Relaxed structures: Fm-3m Ir(110) on I-42d CuAlS2(110)

4 cells of Ir(110) on 1 of CuAlS2(110), with [1-11] along [1-11]; the film is strained by −2.6% and −3.6% in the plane and +2.3% along its normal. The learned potential PET-MAD placed the film on the substrate, for up to three pairs of terminations. DFT then relaxed up to 6 Å on each side of the interface, with the rest of the substrate held and the rest of the film rigid, and the same atoms of each slab alone.

The interface (Al10Cu10Ir36S20), relaxed in r2SCAN+rVV10:
76
Lattice="6.4192 0 0 -2.0808 6.0726 0 0 0 43.2" pbc="T T F"
S -0.998 5.329 6.649
S 3.221 2.352 7.022
Cu 2.865 0.174 7.56
Al 5.089 3.421 7.571
Cu -1.885 5.835 8.67
S 0.036 2.184 8.831
Al 2.129 3.019 8.852
S 2.254 5.283 8.922
Al 3.233 0.011 10.718
S 3.211 2.269 10.717
Cu 5.379 3.022 10.677
S -0.983 5.323 10.746
Al 0 0 12.59
S 0.008 2.257 12.614
Cu 2.169 3.036 12.59
S 2.205 5.333 12.565
S -1.033 5.293 14.431
Cu 3.21 0 14.455
S 3.246 2.297 14.48
Al -1.04 3.036 14.455
Cu 0 0 16.321
S 0.036 2.297 16.297
Al 2.169 3.036 16.321
S 2.177 5.293 16.346
Al 3.21 0 18.187
S 3.217 2.257 18.162
Cu -1.04 3.036 18.187
S -1.004 5.333 18.212
S 2.231 5.295 19.993
Al 0.008 0.013 20.056
S 0.007 2.268 20.06
Cu 2.168 3.005 20.084
Cu 3.198 0.042 21.77
Al 5.303 3.058 21.846
S -1.04 5.324 21.909
S 3.201 2.314 22.028
S -0.049 2.388 23.71
S 2.078 5.427 23.735
Cu 6.356 0.076 23.788
Al 3.108 2.396 24.358
Ir 3.151 0.114 25.595
Ir 1.014 1.621 25.625
Ir 5.287 3.096 25.602
Ir 3.153 4.619 25.587
Ir -1.105 5.398 26.894
Ir 5.261 0.852 27.031
Ir 3.147 2.37 27.01
Ir 1.011 3.898 27.021
Ir 0.995 1.608 28.331
Ir 5.285 3.135 28.347
Ir 3.167 4.649 28.337
Ir 3.114 0.095 28.359
Ir 5.268 0.852 29.765
Ir 3.141 2.371 29.778
Ir 1.017 3.888 29.765
Ir -1.109 5.406 29.751
Ir 3.119 0.093 31.151
Ir 0.994 1.611 31.151
Ir 5.288 3.13 31.151
Ir 3.163 4.648 31.151
Ir 5.266 0.852 32.496
Ir 3.141 2.37 32.496
Ir 1.016 3.888 32.496
Ir -1.109 5.407 32.496
Ir 3.119 0.093 33.895
Ir 0.994 1.611 33.895
Ir 5.288 3.13 33.895
Ir 3.163 4.648 33.895
Ir 5.268 0.852 35.313
Ir 3.143 2.37 35.313
Ir 1.018 3.888 35.313
Ir -1.107 5.406 35.313
Ir 3.124 0.091 36.573
Ir 0.999 1.61 36.573
Ir 5.293 3.128 36.573
Ir 3.168 4.646 36.573

The strained slab of Fm-3m Ir(110) alone (Ir36), relaxed in r2SCAN+rVV10:
36
Lattice="6.4192 0 0 -2.0808 6.0726 0 0 0 24" pbc="T T F"
Ir 3.115 0.1 6.565
Ir 0.99 1.618 6.565
Ir 5.284 3.136 6.565
Ir 3.159 4.654 6.565
Ir 5.262 0.859 7.823
Ir 3.137 2.377 7.823
Ir 1.012 3.895 7.823
Ir -1.113 5.413 7.823
Ir 3.114 0.1 9.247
Ir 0.989 1.618 9.247
Ir 5.284 3.136 9.247
Ir 3.159 4.654 9.247
Ir 5.261 0.859 10.64
Ir 3.135 2.377 10.64
Ir 1.01 3.896 10.64
Ir -1.115 5.414 10.64
Ir 3.113 0.1 12.01
Ir 0.988 1.618 12.01
Ir 5.282 3.137 12.01
Ir 3.157 4.655 12.01
Ir 5.26 0.859 13.354
Ir 3.135 2.377 13.354
Ir 1.01 3.896 13.354
Ir -1.115 5.414 13.354
Ir 3.113 0.1 14.754
Ir 0.988 1.618 14.754
Ir 5.282 3.137 14.754
Ir 3.157 4.655 14.754
Ir 5.262 0.859 16.172
Ir 3.137 2.377 16.172
Ir 1.012 3.895 16.172
Ir -1.113 5.413 16.172
Ir 3.118 0.098 17.432
Ir 0.993 1.617 17.432
Ir 5.287 3.135 17.432
Ir 3.162 4.653 17.432
